Relaxed structures: Im-3m K(110) on P63/mmc WB2(0001)

4 cells of K(110) on 10 of WB2(0001), with [001] along [1-100]; the film is strained by +0.2% and −1.8% in the plane and +0.6% along its normal. The learned potential PET-MAD placed the film on the substrate, for up to three pairs of terminations. DFT then relaxed up to 6 Å on each side of the interface, with the rest of the substrate held and the rest of the film rigid, and the same atoms of each slab alone.

The interface (B80K16W40), relaxed in r2SCAN+rVV10:
136
Lattice="0 5.2063 0 -15.0293 0 0 0 0 40.32" pbc="T T F"
W -12.022 1.737 7.13
W -9.017 1.737 7.13
W -6.011 1.737 7.13
W -3.005 1.737 7.13
W 0.001 1.737 7.13
W -13.525 4.34 7.13
W -10.52 4.34 7.13
W -7.514 4.34 7.13
W -4.508 4.34 7.13
W -1.502 4.34 7.13
B -13.525 0.868 8.62
B -10.519 0.868 8.62
B -7.513 0.868 8.62
B -4.507 0.868 8.62
B -1.501 0.868 8.62
B -15.028 3.471 8.62
B -12.022 3.471 8.62
B -9.016 3.471 8.62
B -6.01 3.471 8.62
B -3.004 3.471 8.62
B -12.023 1.736 9.265
B -9.017 1.736 9.265
B -6.011 1.736 9.265
B -3.005 1.736 9.265
B 0 1.736 9.265
B -13.526 4.339 9.265
B -10.52 4.339 9.265
B -7.514 4.339 9.265
B -4.508 4.339 9.265
B -1.502 4.339 9.265
W -13.526 0.867 10.859
W -10.52 0.867 10.859
W -7.514 0.867 10.859
W -4.508 0.867 10.859
W -1.502 0.867 10.859
W -12.023 3.471 10.859
W -9.017 3.471 10.859
W -6.011 3.471 10.859
W -3.005 3.471 10.859
W 0.001 3.471 10.859
B -12.023 0 12.434
B -9.018 0 12.434
B -6.012 0 12.434
B -3.006 0 12.434
B 0 0 12.434
B -12.023 1.735 12.434
B -9.018 1.735 12.434
B -6.012 1.735 12.434
B -3.006 1.735 12.434
B 0 1.735 12.434
B -13.526 2.603 12.434
B -10.521 2.603 12.434
B -7.515 2.603 12.434
B -4.509 2.603 12.434
B -1.503 2.603 12.434
B -13.526 4.339 12.434
B -10.521 4.339 12.434
B -7.515 4.339 12.434
B -4.509 4.339 12.434
B -1.503 4.339 12.434
W -13.526 0.868 14.027
W -10.521 0.868 14.027
W -7.515 0.868 14.027
W -4.509 0.868 14.027
W -1.503 0.868 14.027
W -12.023 3.471 14.027
W -9.018 3.471 14.027
W -6.012 3.471 14.027
W -3.006 3.471 14.027
W 0 3.471 14.027
B -12.023 1.739 15.635
B -9.017 1.739 15.635
B -6.012 1.738 15.635
B -3.006 1.738 15.636
B -0.001 1.739 15.637
B -13.527 4.341 15.636
B -10.521 4.341 15.635
B -7.515 4.342 15.635
B -4.509 4.342 15.635
B -1.502 4.342 15.637
B -13.527 0.87 16.254
B -10.52 0.868 16.252
B -7.515 0.87 16.253
B -4.509 0.87 16.254
B -1.503 0.869 16.256
B -12.024 3.474 16.254
B -9.018 3.473 16.253
B -6.013 3.471 16.252
B -3.006 3.473 16.254
B -0.001 3.472 16.256
W -12.019 1.736 17.814
W -9.019 1.737 17.816
W -6.012 1.738 17.814
W -3.005 1.74 17.817
W -0.005 1.736 17.819
W -13.528 4.343 17.817
W -10.521 4.341 17.815
W -7.515 4.341 17.815
W -4.514 4.339 17.814
W -1.499 4.34 17.819
B -12.025 0.001 19.442
B -9.014 0.002 19.426
B -3.014 0.004 19.395
B -13.521 0.866 19.396
B -10.52 0.869 19.427
B -7.517 0.868 19.419
B -4.511 0.868 19.433
B -1.504 0.868 19.448
B -13.52 2.607 19.395
B -10.519 2.6 19.434
B -7.52 2.605 19.425
B -4.509 2.604 19.442
B -12.023 3.471 19.433
B -9.017 3.471 19.42
B -6.014 3.472 19.426
B -3.013 3.469 19.397
B -0.001 3.471 19.448
B -6.014 5.204 19.433
B -15.028 0 19.457
B -1.507 2.603 19.456
K -6.117 1.74 21.931
K -10.428 4.342 21.935
K -14.317 1.756 22.017
K -2.205 4.358 22.012
K -10.968 1.739 25.841
K -7.216 4.341 25.805
K -3.418 1.742 25.86
K -14.678 4.348 25.967
K -14.716 1.742 29.67
K -7.202 1.742 29.67
K -10.959 4.345 29.67
K -3.444 4.345 29.67
K -10.958 1.74 33.438
K -3.443 1.74 33.438
K -14.715 4.343 33.438
K -7.201 4.343 33.438

The strained slab of Im-3m K(110) alone (K16), relaxed in r2SCAN+rVV10:
16
Lattice="0 5.2063 0 -15.0293 0 0 0 0 25.6" pbc="T T F"
K -14.447 1.716 7.184
K -6.924 1.725 7.171
K -10.681 4.312 7.194
K -3.172 4.331 7.182
K -3.479 1.738 10.943
K -10.98 1.75 10.942
K -14.752 4.341 10.938
K -7.228 4.357 10.936
K -14.723 1.742 14.661
K -7.208 1.742 14.661
K -10.966 4.346 14.661
K -3.451 4.346 14.661
K -10.964 1.741 18.429
K -3.45 1.741 18.429
K -14.722 4.344 18.429
K -7.207 4.344 18.429

The interface (B80K16W40), relaxed in r2SCAN+rVV10:
136
Lattice="0 5.2063 0 -15.0293 0 0 0 0 40.32" pbc="T T F"
B -12.023 1.734 6.762
B -9.017 1.734 6.762
B -6.011 1.734 6.762
B -3.005 1.734 6.762
B 0.001 1.734 6.762
B -13.524 2.602 6.775
B -10.519 2.602 6.775
B -7.513 2.602 6.775
B -4.507 2.602 6.775
B -1.501 2.602 6.775
B -13.526 4.337 6.762
B -10.52 4.337 6.762
B -7.514 4.337 6.762
B -4.508 4.337 6.762
B -1.502 4.337 6.762
B -15.027 5.205 6.775
B -12.022 5.205 6.775
B -9.016 5.205 6.775
B -6.01 5.205 6.775
B -3.004 5.205 6.775
W -13.523 0.869 8.342
W -10.517 0.869 8.342
W -7.512 0.869 8.342
W -4.506 0.869 8.342
W -1.5 0.869 8.342
W -15.026 3.472 8.342
W -12.02 3.472 8.342
W -9.015 3.472 8.342
W -6.009 3.472 8.342
W -3.003 3.472 8.342
B -12.023 1.735 9.93
B -9.017 1.735 9.93
B -6.011 1.735 9.93
B -3.006 1.735 9.93
B 0 1.735 9.93
B -13.526 4.338 9.93
B -10.52 4.338 9.93
B -7.514 4.338 9.93
B -4.508 4.338 9.93
B -1.503 4.338 9.93
B -13.526 0.865 10.58
B -10.521 0.865 10.58
B -7.515 0.865 10.58
B -4.509 0.865 10.58
B -1.503 0.865 10.58
B -12.023 3.468 10.58
B -9.018 3.468 10.58
B -6.012 3.468 10.58
B -3.006 3.468 10.58
B 0 3.468 10.58
W -12.023 1.735 12.141
W -9.018 1.735 12.141
W -6.012 1.735 12.141
W -3.006 1.735 12.141
W 0 1.735 12.141
W -13.526 4.339 12.141
W -10.521 4.339 12.141
W -7.515 4.339 12.141
W -4.509 4.339 12.141
W -1.503 4.339 12.141
B -12.023 0 13.734
B -9.018 0 13.734
B -6.012 0 13.734
B -3.006 0 13.734
B 0 0 13.734
B -13.526 0.868 13.734
B -10.521 0.868 13.734
B -7.515 0.868 13.734
B -4.509 0.868 13.734
B -1.503 0.868 13.734
B -13.526 2.603 13.734
B -10.521 2.603 13.734
B -7.515 2.603 13.734
B -4.509 2.603 13.734
B -1.503 2.603 13.734
B -12.023 3.471 13.734
B -9.018 3.471 13.734
B -6.012 3.471 13.734
B -3.006 3.471 13.734
B 0 3.471 13.734
W -15.027 1.736 15.329
W -12.025 1.735 15.329
W -9.017 1.737 15.331
W -6.011 1.734 15.33
W -3.008 1.737 15.331
W -13.527 4.34 15.331
W -10.519 4.338 15.329
W -7.517 4.34 15.329
W -4.506 4.34 15.331
W -1.504 4.337 15.33
B -10.519 0.867 16.947
B -1.504 0.867 16.942
B -12.025 3.47 16.947
B -6.011 3.47 16.942
B -13.527 0.865 16.953
B -7.516 0.867 16.952
B -4.508 0.866 16.954
B -9.017 3.468 16.953
B -3.007 3.469 16.954
B 0.001 3.47 16.952
B -15.022 1.741 17.575
B -12.032 1.739 17.576
B -9.017 1.733 17.582
B -6.009 1.735 17.579
B -3.01 1.738 17.579
B -13.527 4.336 17.582
B -10.512 4.341 17.576
B -7.522 4.343 17.575
B -4.505 4.341 17.578
B -1.507 4.338 17.578
W -13.534 0.846 19.082
W -10.551 0.875 19.063
W -7.502 0.868 19.077
W -4.509 0.858 19.083
W -1.491 0.876 19.053
W -11.992 3.479 19.064
W -9.009 3.451 19.082
W -6.022 3.479 19.053
W -3.006 3.462 19.083
W -0.016 3.473 19.076
K -9.383 0.397 22.193
K -1.928 0.434 22.213
K -13.201 3.018 22.191
K -5.633 3.025 22.214
K -13.22 0.532 26.155
K -5.704 0.531 26.167
K -9.461 3.129 26.156
K -1.947 3.14 26.167
K -9.465 0.542 30.003
K -1.951 0.542 30.003
K -13.223 3.146 30.003
K -5.708 3.146 30.003
K -13.221 0.541 33.771
K -5.707 0.541 33.771
K -9.464 3.144 33.771
K -1.949 3.144 33.771
